Relaxed structures from a DFT study of an O vacancy holding one H in amorphous In-Sn oxide (In:Sn = 9:1)

They can include metastable forms and reference structures, such as a clean host or a free molecule. Learned potentials proposed many of the starting structures, and made any amorphous part.

A periodic cell (HIn54O92Sn6, charge +1), relaxed in r2SCAN:
153
Lattice="12.6427 0 0 0 12.6427 0 0 0 12.6427" pbc="T T T"
O 6.11 9.541 0.025
O 11.796 10.773 0.103
O 3.547 7.668 0.152
O 1.679 12.611 0.178
O 10.759 1.324 0.341
O 12.381 5.112 0.264
In 1.455 7.606 0.412
O 5.482 4.051 0.533
O 9.842 3.958 0.611
Sn 4.068 9.535 0.634
In 6.708 11.456 0.861
In 8.869 1.968 0.975
In 10.575 9.393 0.967
In 1.841 1.986 1.071
Sn 10.549 5.843 1.136
O 8.693 8.608 1.119
O 2.056 9.61 1.096
O 5.885 6.792 1.229
O 11.552 7.617 1.239
O 8.451 12.537 1.168
O 3.915 1.328 1.325
O 4.529 11.383 1.379
O 2.614 3.937 1.529
In 0.72 11.216 1.517
In 7.109 5.015 1.565
O 12.624 2.906 1.769
In 4.473 3.255 2.165
O 8.83 5.934 2.273
O 1.472 6.876 2.284
H 7.605 3.139 2.378
In 0.872 4.817 2.363
O 4.234 8.939 2.839
O 10.077 10.328 2.788
O 7.173 10.677 2.849
O 12.13 12.279 2.796
In 3.537 0.056 2.95
O 0.124 9.565 2.908
O 9.697 1.544 2.957
O 11.537 5.557 2.988
O 1.774 1.374 3.178
In 11.868 1.601 3.167
In 5.161 7.047 3.173
In 8.893 12.071 3.224
O 5.595 4.92 3.286
In 8.556 8.93 3.284
In 2.161 9.005 3.357
In 12.121 7.624 3.479
O 2.238 11.124 3.641
O 7.181 0.686 3.861
O 4.408 2.042 3.896
O 6.712 8.155 4.002
O 10.084 7.713 4.131
In 5.613 10.148 4.101
Sn 8.229 2.333 4.184
O 1.518 4.417 4.338
In 9.607 5.78 4.265
In 11.787 10.908 4.352
O 9.534 3.797 4.493
In 2.561 2.674 4.718
O 1.365 7.547 4.711
O 4.563 11.926 4.712
O 10.042 11.887 4.995
O 11.984 2.299 5.115
O 4.451 6.793 5.254
In 5.637 1.047 5.352
In 5.83 4.884 5.443
In 2.478 5.873 5.448
O 11.912 9.028 5.396
O 6.775 2.975 5.478
O 8.561 9.568 5.482
O 7.771 5.98 5.591
In 2.522 11.503 5.758
O 9.075 1.699 5.925
O 3.768 4.211 5.922
O 2.309 1.163 6.127
In 7.33 8.074 6.118
O 5.694 9.619 6.143
O 0.388 11.657 6.133
Sn 10.473 3.165 6.203
O 2.749 9.365 6.215
O 10.701 5.264 6.399
In 0.917 8.482 6.647
In 10.244 9.087 6.609
In 0.269 1.22 6.658
In 9.129 12.426 6.802
O 6.936 12.636 6.805
In 4.332 8.165 7.092
O 4.923 1.868 7.221
O 1.292 6.377 7.186
In 8.726 5.514 7.434
O 11.06 0.59 7.512
O 6.288 4.628 7.65
In 5.663 11.143 7.607
O 3.601 11.708 7.625
In 7.247 2.275 7.718
O 11.909 3.112 7.698
O 9.155 7.638 7.681
O 9.09 3.493 7.801
In 12.313 5.214 7.841
O 6.293 7.534 7.82
In 4.348 3.858 7.943
O 12.096 9.388 7.94
O 9.833 10.773 7.952
In 3.151 1.018 8.26
O 4.02 6.251 8.323
In 12.101 11.557 8.27
O 1.005 0.532 8.544
O 8.719 0.952 8.817
O 2.731 3.004 8.786
O 4.548 9.511 8.76
O 1.797 8.498 8.996
In 10.588 1.942 9.15
Sn 6.054 6.106 9.206
O 11.513 6.794 9.153
O 6.81 11.051 9.402
O 6.231 1.938 9.548
O 8.146 5.708 9.501
In 2.3 6.523 9.473
In 2.826 10.495 9.509
O 0.848 4.929 9.631
In 8.887 10.322 9.729
Sn 12.522 8.848 9.837
In 9.518 7.381 9.859
O 0.696 10.758 9.973
O 2.99 12.57 10.199
O 11.501 0.286 10.285
O 5.225 4.634 10.304
In 7.361 0.393 10.374
O 10.735 3.574 10.535
O 10.626 9.168 10.461
In 5.768 9.448 10.474
O 7.919 8.64 10.558
In 0.946 0.33 10.731
In 2.368 3.589 10.75
O 5.63 7.314 10.805
In 12.072 5.739 10.938
O 0.551 7.571 11.236
O 8.746 11.674 11.25
In 8.87 4.409 11.253
O 2.767 5.561 11.325
In 5.754 2.862 11.371
O 3.92 10.326 11.376
O 3.776 2.255 11.521
O 0.909 2.354 11.657
O 10.132 6.248 11.668
O 7.87 2.536 11.797
O 6.018 0.143 11.983
In 10.531 12.226 12.029
In 3.923 0.12 12.119
O 7.519 5.638 12.23
In 4.658 5.935 12.187
In 11.701 3.062 12.46
In 7.342 7.73 12.497

A periodic cell (HIn54O92Sn6, charge +1), relaxed in HSE06:
153
Lattice="12.6427 0 0 0 12.6427 0 0 0 12.6427" pbc="T T T"
O 6.105 9.546 0.022
O 3.576 7.685 0.143
O 11.741 10.766 0.12
O 1.65 12.605 0.175
O 12.363 5.077 0.257
O 10.726 1.319 0.35
In 1.514 7.603 0.381
O 5.48 4.058 0.544
O 9.847 3.943 0.606
Sn 4.075 9.55 0.626
In 6.688 11.452 0.873
In 8.847 1.971 0.984
In 10.546 9.384 0.998
In 1.818 1.952 1.1
Sn 10.544 5.81 1.136
O 8.657 8.64 1.143
O 2.063 9.615 1.094
O 5.883 6.797 1.228
O 8.389 12.561 1.197
O 3.898 1.306 1.321
O 11.476 7.598 1.252
O 4.529 11.376 1.388
O 2.596 3.895 1.528
In 0.682 11.206 1.484
In 7.094 5.024 1.563
O 12.613 2.871 1.779
In 4.462 3.239 2.141
O 1.43 6.859 2.232
In 0.864 4.796 2.345
O 8.829 5.893 2.265
H 7.607 3.132 2.386
O 4.228 8.93 2.837
O 10.055 10.352 2.794
O 12.176 12.285 2.825
O 0.108 9.569 2.883
O 7.153 10.684 2.871
In 3.535 0.046 2.959
O 9.683 1.547 2.967
O 11.54 5.535 2.973
O 1.81 1.357 3.188
In 11.825 1.595 3.178
In 5.171 7.053 3.176
In 8.854 12.079 3.236
O 5.598 4.937 3.29
In 8.552 8.944 3.306
In 2.148 9.021 3.313
In 12.119 7.61 3.421
O 2.273 11.096 3.688
O 7.188 0.706 3.895
O 4.424 2.059 3.885
O 6.704 8.165 4.005
O 10.093 7.697 4.07
In 5.591 10.147 4.101
Sn 8.242 2.335 4.212
In 9.598 5.783 4.245
O 1.553 4.419 4.306
In 11.749 10.899 4.334
O 9.524 3.812 4.515
In 2.575 2.672 4.704
O 1.369 7.57 4.658
O 4.575 11.942 4.707
O 10.015 11.877 4.997
O 11.964 2.294 5.122
O 4.434 6.802 5.249
In 5.639 1.055 5.359
In 5.835 4.881 5.435
In 2.475 5.885 5.416
O 11.875 9.041 5.385
O 6.786 2.977 5.497
O 8.572 9.515 5.486
O 7.772 5.986 5.6
In 2.524 11.487 5.777
O 9.108 1.704 5.933
O 3.769 4.225 5.9
O 2.291 1.19 6.128
In 7.307 8.068 6.111
O 5.679 9.626 6.141
O 0.397 11.656 6.134
Sn 10.473 3.188 6.213
O 2.72 9.356 6.303
O 10.716 5.267 6.416
In 0.886 8.464 6.589
In 10.239 9.087 6.636
In 0.262 1.22 6.651
O 6.943 -0.001 6.818
In 9.149 12.439 6.818
O 1.269 6.383 7.133
In 4.324 8.171 7.107
O 4.911 1.865 7.217
In 8.745 5.536 7.432
O 11.088 0.558 7.538
In 5.668 11.147 7.603
O 3.615 11.725 7.618
In 7.263 2.284 7.721
O 11.893 3.116 7.705
O 6.249 4.636 7.652
O 9.169 7.636 7.702
O 9.067 3.519 7.769
O 6.282 7.531 7.807
In 4.331 3.85 7.895
In 12.32 5.222 7.853
O 12.127 9.36 7.927
O 9.832 10.766 7.949
In 3.142 1.022 8.247
In 12.16 11.53 8.225
O 4.018 6.256 8.326
O 1.02 0.54 8.533
O 8.736 0.969 8.812
O 2.773 3.006 8.826
O 4.554 9.532 8.764
O 1.812 8.469 9.092
In 10.608 1.925 9.156
Sn 6.056 6.107 9.194
O 11.522 6.78 9.167
O 6.824 11.038 9.391
O 6.274 1.949 9.548
O 8.14 5.714 9.491
In 2.325 6.505 9.484
In 2.83 10.482 9.527
O 0.862 4.95 9.634
In 8.904 10.315 9.732
Sn 12.532 8.83 9.828
In 9.522 7.373 9.871
O 0.694 10.751 9.937
O 2.989 12.563 10.204
O 11.54 0.334 10.318
In 7.355 0.372 10.348
O 5.26 4.676 10.349
O 10.637 9.158 10.414
O 10.719 3.54 10.545
In 5.775 9.454 10.473
O 7.941 8.649 10.578
In 0.964 0.349 10.717
In 2.397 3.589 10.782
O 5.644 7.331 10.779
In 12.084 5.746 10.951
O 8.781 11.706 11.212
In 8.876 4.414 11.267
O 2.784 5.563 11.337
O 0.484 7.594 11.294
In 5.779 2.894 11.355
O 3.924 10.314 11.374
O 3.824 2.26 11.51
O 0.931 2.362 11.669
O 10.139 6.226 11.659
O 7.853 2.574 11.827
O 6.018 0.088 11.953
In 10.551 12.244 12.006
In 3.937 0.15 12.107
O 7.538 5.661 12.245
In 4.691 5.954 12.169
In 11.696 3.036 12.456
In 7.346 7.743 12.508

A periodic cell (In54O93Sn6), relaxed in r2SCAN:
153
Lattice="12.6427 0 0 0 12.6427 0 0 0 12.6427" pbc="T T T"
O 6.104 9.518 0.021
O 11.803 10.837 0.144
O 3.497 7.668 0.185
O 1.72 12.632 0.205
O 12.41 5.12 0.269
O 5.426 4.139 0.434
In 1.381 7.647 0.449
O 10.735 1.376 0.473
O 9.855 3.984 0.609
Sn 4.058 9.533 0.641
In 6.743 11.426 0.837
In 8.769 2.004 1.019
In 10.614 9.418 0.987
In 1.913 2.019 1.108
Sn 10.577 5.852 1.13
O 8.715 8.658 1.095
O 2.046 9.627 1.1
O 5.909 6.815 1.237
O 11.598 7.635 1.224
O 8.494 12.504 1.154
O 4 1.333 1.305
O 4.553 11.373 1.378
In 7.135 5.009 1.557
In 0.76 11.255 1.564
O 2.715 3.914 1.674
O 0.029 2.92 1.803
In 4.677 3.205 2.162
O 8.853 6.005 2.248
O 7.348 3.016 2.307
O 1.482 6.879 2.307
In 0.928 4.814 2.411
O 4.231 8.94 2.844
O 10.091 10.324 2.815
O 7.185 10.653 2.829
O 12.149 12.297 2.831
In 3.591 0.056 2.934
O 0.135 9.554 2.923
O 9.652 1.509 3.008
O 11.555 5.558 2.986
In 11.773 1.617 3.121
O 1.849 1.341 3.169
In 5.155 7.049 3.176
O 5.564 4.963 3.306
In 8.565 8.91 3.271
In 8.887 12.062 3.252
In 2.17 8.996 3.4
In 12.136 7.613 3.508
O 2.244 11.126 3.608
O 4.458 2.012 3.907
O 7.196 0.591 3.971
O 6.711 8.162 4.001
Sn 8.132 2.346 4.131
O 10.095 7.706 4.142
In 5.63 10.149 4.097
In 9.602 5.767 4.243
O 1.506 4.4 4.41
In 11.788 10.901 4.356
O 9.476 3.789 4.494
In 2.611 2.67 4.693
O 1.372 7.513 4.735
O 4.554 11.901 4.719
O 10.06 11.876 5.017
O 11.931 2.273 5.091
O 4.444 6.809 5.271
In 5.637 1.008 5.39
In 5.819 4.885 5.444
O 11.923 9.019 5.4
O 6.742 2.959 5.519
In 2.504 5.844 5.508
O 8.567 9.565 5.47
O 7.776 5.997 5.568
In 2.52 11.515 5.733
O 9.013 1.705 5.954
O 3.795 4.187 5.978
O 2.284 1.156 6.108
In 7.331 8.079 6.113
O 5.7 9.636 6.146
O 0.391 11.647 6.134
Sn 10.438 3.154 6.183
O 2.745 9.373 6.166
O 10.693 5.252 6.386
In 0.251 1.229 6.637
In 10.245 9.075 6.601
In 0.929 8.473 6.653
In 9.141 12.413 6.805
O 6.948 12.618 6.859
In 4.335 8.188 7.084
O 4.883 1.788 7.234
O 1.286 6.371 7.212
In 8.695 5.507 7.423
O 11.07 0.566 7.53
O 6.318 4.699 7.601
In 5.649 11.145 7.636
O 3.568 11.688 7.628
In 7.339 2.229 7.674
O 11.902 3.095 7.675
O 9.167 7.624 7.674
O 9.116 3.504 7.827
In 12.298 5.199 7.831
O 6.321 7.598 7.845
O 12.096 9.37 7.933
In 4.457 3.757 8.004
O 9.835 10.754 7.955
In 3.098 0.999 8.25
In 12.128 11.534 8.238
O 4.022 6.349 8.298
O 0.969 0.54 8.556
O 8.762 0.939 8.834
O 2.728 3 8.755
O 4.545 9.524 8.769
O 1.793 8.507 8.986
In 10.626 1.937 9.168
Sn 6.034 6.132 9.176
O 11.52 6.789 9.152
In 2.301 6.514 9.447
O 6.814 11.047 9.42
O 6.27 1.97 9.494
O 8.139 5.714 9.5
In 2.812 10.489 9.522
O 0.848 4.914 9.615
In 8.897 10.326 9.745
Sn 12.513 8.831 9.83
In 9.515 7.373 9.851
O 0.668 10.756 9.97
O 5.172 4.576 10.118
O 2.964 12.558 10.208
In 7.377 0.418 10.37
O 11.49 0.362 10.404
O 10.776 3.587 10.548
O 10.625 9.154 10.464
In 5.772 9.433 10.477
O 7.915 8.635 10.561
In 2.382 3.572 10.719
In 0.929 0.325 10.772
O 5.613 7.282 10.816
In 12.086 5.718 10.933
In 8.898 4.411 11.249
O 0.566 7.563 11.228
O 8.759 11.688 11.247
In 5.773 2.92 11.32
O 2.786 5.542 11.289
O 3.915 10.306 11.378
O 3.815 2.243 11.468
O 0.94 2.37 11.698
O 7.882 2.535 11.742
O 10.156 6.261 11.662
O 6.038 0.103 11.962
In 3.947 0.133 12.107
In 10.476 12.287 12.142
O 7.543 5.638 12.221
In 4.615 5.971 12.233
In 11.715 3.059 12.496
In 7.365 7.721 12.506

A periodic cell (In54O93Sn6), relaxed in HSE06:
153
Lattice="12.6427 0 0 0 12.6427 0 0 0 12.6427" pbc="T T T"
O 6.097 9.519 0.026
O 3.514 7.676 0.202
O 11.752 10.827 0.166
O 1.69 12.629 0.21
O 12.391 5.088 0.262
O 5.412 4.15 0.433
In 1.42 7.654 0.431
O 10.7 1.375 0.472
O 9.861 3.973 0.596
Sn 4.062 9.544 0.637
In 6.722 11.424 0.852
In 8.754 2.007 1.024
In 10.587 9.404 1.017
In 1.881 1.99 1.135
Sn 10.573 5.824 1.129
O 8.685 8.677 1.12
O 2.05 9.633 1.104
O 5.912 6.811 1.241
O 11.536 7.616 1.237
O 8.44 12.524 1.172
O 3.975 1.328 1.304
O 4.546 11.373 1.38
In 7.122 5.001 1.55
In 0.723 11.245 1.538
O 2.678 3.894 1.635
O 0.01 2.887 1.813
In 4.625 3.221 2.141
O 8.851 5.964 2.233
O 7.385 3.036 2.325
O 1.437 6.866 2.268
In 0.914 4.796 2.396
O 4.226 8.934 2.843
O 10.069 10.348 2.815
In 3.585 0.055 2.942
O 0.12 9.559 2.905
O 7.165 10.667 2.852
O 12.191 12.304 2.861
O 9.648 1.507 3.018
O 11.558 5.536 2.974
In 11.749 1.61 3.145
O 1.88 1.342 3.187
In 5.166 7.055 3.179
O 5.544 4.97 3.306
In 8.561 8.928 3.292
In 8.859 12.076 3.255
In 2.158 9.011 3.359
In 12.135 7.6 3.46
O 2.273 11.104 3.649
O 4.47 2.04 3.897
O 7.207 0.618 3.993
O 6.701 8.176 4.001
Sn 8.146 2.358 4.144
O 10.103 7.688 4.076
In 5.609 10.151 4.098
In 9.587 5.769 4.22
In 11.758 10.89 4.343
O 1.562 4.406 4.373
O 9.474 3.801 4.519
In 2.632 2.67 4.707
O 1.383 7.537 4.693
O 4.566 11.923 4.709
O 10.039 11.862 5.015
O 11.916 2.271 5.109
O 4.433 6.816 5.264
In 5.645 1.021 5.387
In 5.811 4.877 5.436
O 11.889 9.022 5.391
O 6.758 2.96 5.535
In 2.511 5.854 5.492
O 8.579 9.509 5.47
O 7.777 6.004 5.564
In 2.526 11.501 5.749
O 9.041 1.707 5.965
O 3.795 4.197 5.992
O 2.261 1.171 6.113
In 7.307 8.071 6.102
O 5.688 9.652 6.143
O 0.402 11.642 6.128
Sn 10.437 3.175 6.198
O 2.719 9.371 6.255
O 10.707 5.25 6.409
In 0.241 1.227 6.639
In 0.903 8.455 6.603
In 10.239 9.065 6.625
In 9.169 12.415 6.814
O 6.963 12.626 6.869
In 4.331 8.207 7.099
O 4.867 1.772 7.222
O 1.266 6.374 7.17
In 8.693 5.521 7.416
O 11.099 0.522 7.562
O 6.289 4.737 7.579
In 5.658 11.155 7.637
O 3.583 11.703 7.624
In 7.385 2.209 7.666
O 11.886 3.09 7.688
O 9.182 7.612 7.69
O 9.095 3.527 7.799
In 12.299 5.204 7.846
O 6.321 7.617 7.839
O 12.121 9.344 7.921
O 9.822 10.735 7.947
In 4.486 3.726 7.994
In 3.088 0.999 8.24
In 12.192 11.499 8.193
O 4.024 6.396 8.3
O 0.983 0.538 8.551
O 8.79 0.949 8.84
O 2.771 2.993 8.789
O 4.554 9.55 8.777
O 1.797 8.479 9.07
In 10.654 1.918 9.181
Sn 6.03 6.145 9.155
O 11.531 6.78 9.166
In 2.321 6.497 9.441
O 6.826 11.038 9.414
O 6.315 1.976 9.476
O 8.127 5.722 9.49
In 2.815 10.471 9.544
O 0.859 4.934 9.618
In 8.905 10.319 9.746
Sn 12.516 8.811 9.823
In 9.514 7.364 9.856
O 0.663 10.745 9.941
O 5.189 4.582 10.086
O 2.963 12.544 10.223
In 7.373 0.402 10.352
O 10.627 9.143 10.417
O 11.531 0.42 10.455
In 5.779 9.433 10.48
O 10.764 3.564 10.554
O 7.926 8.641 10.582
In 2.414 3.571 10.742
In 0.949 0.34 10.764
O 5.619 7.283 10.801
In 12.094 5.724 10.945
O 8.793 11.716 11.212
In 5.799 2.955 11.29
In 8.904 4.417 11.259
O 2.816 5.543 11.279
O 0.501 7.584 11.283
O 3.868 2.246 11.446
O 3.915 10.271 11.377
O 0.966 2.38 11.709
O 10.157 6.244 11.653
O 7.861 2.569 11.762
O 6.036 0.051 11.934
In 3.961 0.172 12.101
In 10.491 12.299 12.125
O 7.55 5.649 12.229
In 4.634 5.993 12.227
In 11.71 3.037 12.489
In 7.368 7.725 12.521

A periodic cell (HIn54O92Sn6, charge +1), relaxed in r2SCAN:
153
Lattice="12.6427 0 0 0 12.6427 0 0 0 12.6427" pbc="T T T"
O 6.1 9.495 0.031
O 11.803 10.776 0.075
O 3.546 7.653 0.177
O 1.674 12.605 0.191
O 10.671 1.335 0.291
O 12.381 5.114 0.259
In 1.449 7.609 0.422
O 5.482 4.03 0.539
O 9.846 3.978 0.609
Sn 4.063 9.523 0.646
In 10.536 9.371 0.841
In 6.728 11.381 0.831
In 8.823 2.03 1.01
In 1.849 1.984 1.062
Sn 10.557 5.86 1.135
O 8.662 8.619 1.088
O 2.056 9.61 1.108
O 5.899 6.743 1.245
O 11.564 7.642 1.217
O 8.265 0.018 1.305
O 3.921 1.312 1.352
O 4.535 11.368 1.39
O 2.616 3.93 1.524
In 0.694 11.196 1.51
In 7.137 4.947 1.603
O 12.625 2.898 1.752
In 4.472 3.256 2.179
O 8.839 5.962 2.268
O 1.471 6.882 2.295
In 0.873 4.821 2.353
O 10.117 10.294 2.7
O 12.11 12.269 2.798
O 4.252 8.938 2.853
O 0.165 9.576 2.944
O 7.21 10.699 2.866
In 3.511 0.039 2.967
O 9.755 1.511 2.979
O 11.554 5.584 2.974
H 6.773 0.526 3.065
O 1.757 1.378 3.182
In 11.922 1.606 3.19
In 5.177 7.037 3.181
In 9.094 12.064 3.182
O 5.574 4.904 3.309
In 8.575 8.946 3.27
In 2.188 9.004 3.384
In 12.131 7.646 3.47
O 2.24 11.125 3.694
O 7.178 0.615 3.939
O 4.407 2.022 3.909
Sn 8.191 2.506 4.02
O 6.73 8.15 3.998
O 10.099 7.736 4.128
In 5.653 10.146 4.113
O 1.528 4.425 4.323
In 9.624 5.805 4.269
In 11.898 10.917 4.403
O 9.643 3.823 4.456
In 2.548 2.678 4.724
O 1.375 7.555 4.727
O 4.594 11.939 4.715
O 10.088 11.796 5.019
O 12.046 2.305 5.129
O 4.46 6.791 5.27
In 5.559 1.088 5.449
In 2.478 5.878 5.447
O 11.923 9.026 5.423
O 6.763 2.942 5.496
In 5.824 4.864 5.461
O 8.547 9.564 5.477
O 7.779 5.956 5.594
O 9.061 1.694 5.757
In 2.555 11.503 5.798
O 3.752 4.208 5.937
O 2.344 1.164 6.14
In 7.34 8.054 6.118
Sn 10.471 3.123 6.169
O 2.752 9.369 6.245
O 5.705 9.616 6.154
O 0.417 11.672 6.163
O 10.698 5.253 6.425
In 10.233 9.132 6.607
In 0.304 1.247 6.691
In 0.917 8.479 6.676
O 6.924 0.023 6.808
In 9.13 12.476 6.768
In 4.34 8.161 7.095
O 1.293 6.372 7.195
O 4.902 1.912 7.282
In 8.75 5.499 7.431
O 11.053 0.626 7.479
In 5.694 11.133 7.624
O 3.64 11.724 7.646
In 7.216 2.287 7.744
O 11.905 3.115 7.695
O 6.282 4.617 7.66
O 9.161 7.646 7.672
O 9.084 3.448 7.766
In 12.308 5.215 7.843
O 6.296 7.524 7.824
In 4.308 3.909 7.976
O 12.082 9.419 7.96
O 9.813 10.814 7.962
In 3.171 1.025 8.303
O 4.015 6.249 8.339
In 12.08 11.583 8.28
O 1.022 0.528 8.554
O 8.718 0.95 8.827
O 2.705 3.007 8.808
O 4.557 9.504 8.769
O 1.788 8.504 8.992
In 10.572 1.975 9.13
Sn 6.064 6.098 9.212
O 11.518 6.823 9.16
O 6.821 11.053 9.425
O 8.158 5.699 9.492
In 2.29 6.529 9.487
In 2.834 10.488 9.518
O 6.211 1.906 9.567
O 0.837 4.937 9.639
In 8.879 10.34 9.748
In 9.516 7.394 9.845
Sn 12.517 8.863 9.848
O 0.705 10.767 9.988
O 11.513 0.288 10.229
O 3.005 12.56 10.216
O 5.21 4.62 10.288
In 7.384 0.411 10.415
O 10.737 3.591 10.529
O 10.622 9.185 10.503
In 5.771 9.433 10.482
O 7.918 8.638 10.557
In 0.963 0.323 10.734
In 2.351 3.591 10.769
O 5.641 7.292 10.82
In 12.061 5.751 10.939
In 8.87 4.406 11.249
O 0.562 7.578 11.236
O 2.767 5.559 11.334
O 8.739 11.652 11.333
In 5.741 2.864 11.372
O 3.918 10.302 11.384
O 3.757 2.248 11.547
O 0.89 2.34 11.657
O 10.121 6.267 11.668
O 7.868 2.524 11.763
O 6.015 0.087 11.979
In 10.578 12.241 11.966
In 3.933 0.106 12.14
O 7.507 5.591 12.242
In 4.656 5.918 12.211
In 11.685 3.057 12.463
In 7.333 7.676 12.495

A periodic cell (HIn54O92Sn6, charge +1), relaxed in HSE06:
153
Lattice="12.6427 0 0 0 12.6427 0 0 0 12.6427" pbc="T T T"
O 6.099 9.506 0.029
O 11.75 10.767 0.1
O 3.583 7.668 0.167
O 1.649 12.597 0.183
O 10.652 1.321 0.288
O 12.366 5.077 0.251
In 1.515 7.597 0.388
O 5.486 4.038 0.555
O 9.854 3.958 0.609
Sn 4.073 9.537 0.635
In 10.525 9.37 0.919
In 6.701 11.386 0.851
In 8.817 2.022 1.013
In 1.825 1.946 1.095
Sn 10.555 5.824 1.136
O 8.635 8.665 1.121
O 2.067 9.61 1.104
O 5.902 6.752 1.247
O 11.494 7.617 1.233
O 8.204 0.037 1.337
O 3.905 1.291 1.349
O 4.535 11.362 1.395
O 2.599 3.885 1.522
In 0.67 11.187 1.48
In 7.124 4.957 1.606
O 12.614 2.86 1.762
In 4.463 3.242 2.16
O 1.438 6.861 2.241
In 0.868 4.797 2.335
O 8.842 5.924 2.259
O 10.095 10.331 2.738
O 12.17 12.272 2.825
O 4.247 8.929 2.851
O 0.146 9.575 2.914
O 7.19 10.703 2.894
In 3.513 0.031 2.979
O 9.736 1.504 2.983
O 11.562 5.557 2.96
H 6.765 0.582 3.071
O 1.792 1.361 3.194
In 11.872 1.595 3.199
In 5.186 7.045 3.185
In 9.031 12.078 3.21
O 5.568 4.925 3.315
In 2.175 9.017 3.335
In 8.567 8.961 3.302
In 12.135 7.625 3.416
O 2.281 11.094 3.731
O 7.167 0.644 3.944
O 4.422 2.04 3.901
Sn 8.186 2.529 4.023
O 6.721 8.158 4.008
O 10.11 7.718 4.059
In 5.627 10.146 4.117
In 9.615 5.809 4.25
O 1.56 4.425 4.293
In 11.845 10.903 4.381
O 9.633 3.841 4.478
In 2.561 2.676 4.711
O 1.382 7.577 4.673
O 4.603 11.955 4.711
O 10.056 11.804 5.024
O 12.02 2.296 5.131
O 4.441 6.8 5.27
In 2.473 5.89 5.415
O 11.887 9.032 5.411
In 5.562 1.096 5.455
O 6.766 2.946 5.518
In 5.827 4.863 5.455
O 8.565 9.508 5.487
O 7.781 5.962 5.61
O 9.071 1.71 5.761
In 2.543 11.484 5.814
O 3.75 4.221 5.915
O 2.32 1.186 6.138
In 7.32 8.048 6.119
Sn 10.464 3.143 6.176
O 5.691 9.621 6.153
O 0.412 11.666 6.153
O 2.723 9.359 6.33
O 10.712 5.258 6.44
In 0.888 8.462 6.62
In 10.234 9.131 6.641
In 0.29 1.237 6.674
O 6.923 0.023 6.812
In 9.143 12.499 6.784
O 1.269 6.377 7.14
In 4.331 8.165 7.108
O 4.884 1.905 7.28
In 8.778 5.523 7.432
O 11.075 0.602 7.501
In 5.69 11.137 7.616
O 3.644 11.737 7.635
In 7.231 2.309 7.737
O 11.889 3.118 7.693
O 9.069 3.477 7.744
O 6.241 4.617 7.669
O 9.171 7.649 7.699
O 6.28 7.515 7.812
In 4.286 3.903 7.928
In 12.315 5.218 7.852
O 12.117 9.396 7.946
O 9.82 10.813 7.959
In 3.155 1.028 8.287
O 4.012 6.238 8.345
In 12.121 11.563 8.254
O 1.031 0.534 8.54
O 8.73 0.969 8.81
O 4.561 9.521 8.771
O 2.747 3.008 8.852
In 10.589 1.962 9.13
O 1.803 8.469 9.078
Sn 6.068 6.095 9.203
O 11.526 6.805 9.171
O 6.833 11.037 9.404
O 8.155 5.705 9.484
In 2.315 6.509 9.499
In 2.837 10.474 9.534
O 6.263 1.931 9.565
O 0.853 4.955 9.641
In 8.894 10.329 9.742
Sn 12.529 8.843 9.836
In 9.523 7.385 9.863
O 0.707 10.757 9.956
O 11.55 0.314 10.245
O 3.003 12.554 10.219
In 7.371 0.386 10.376
O 5.252 4.667 10.351
O 10.635 9.178 10.44
O 10.721 3.553 10.539
In 5.781 9.438 10.48
O 7.942 8.646 10.582
In 0.98 0.341 10.719
In 2.385 3.589 10.807
O 5.657 7.311 10.794
In 12.076 5.756 10.951
In 8.877 4.412 11.267
O 0.5 7.598 11.29
O 8.771 11.688 11.278
In 5.774 2.891 11.361
O 2.785 5.562 11.35
O 3.925 10.287 11.379
O 3.813 2.253 11.535
O 0.915 2.345 11.668
O 10.133 6.241 11.659
O 7.856 2.563 11.799
O 6.017 0.037 11.945
In 10.595 12.245 11.939
In 3.948 0.139 12.127
In 4.699 5.936 12.191
O 7.532 5.622 12.262
In 11.684 3.03 12.459
In 7.346 7.698 12.516
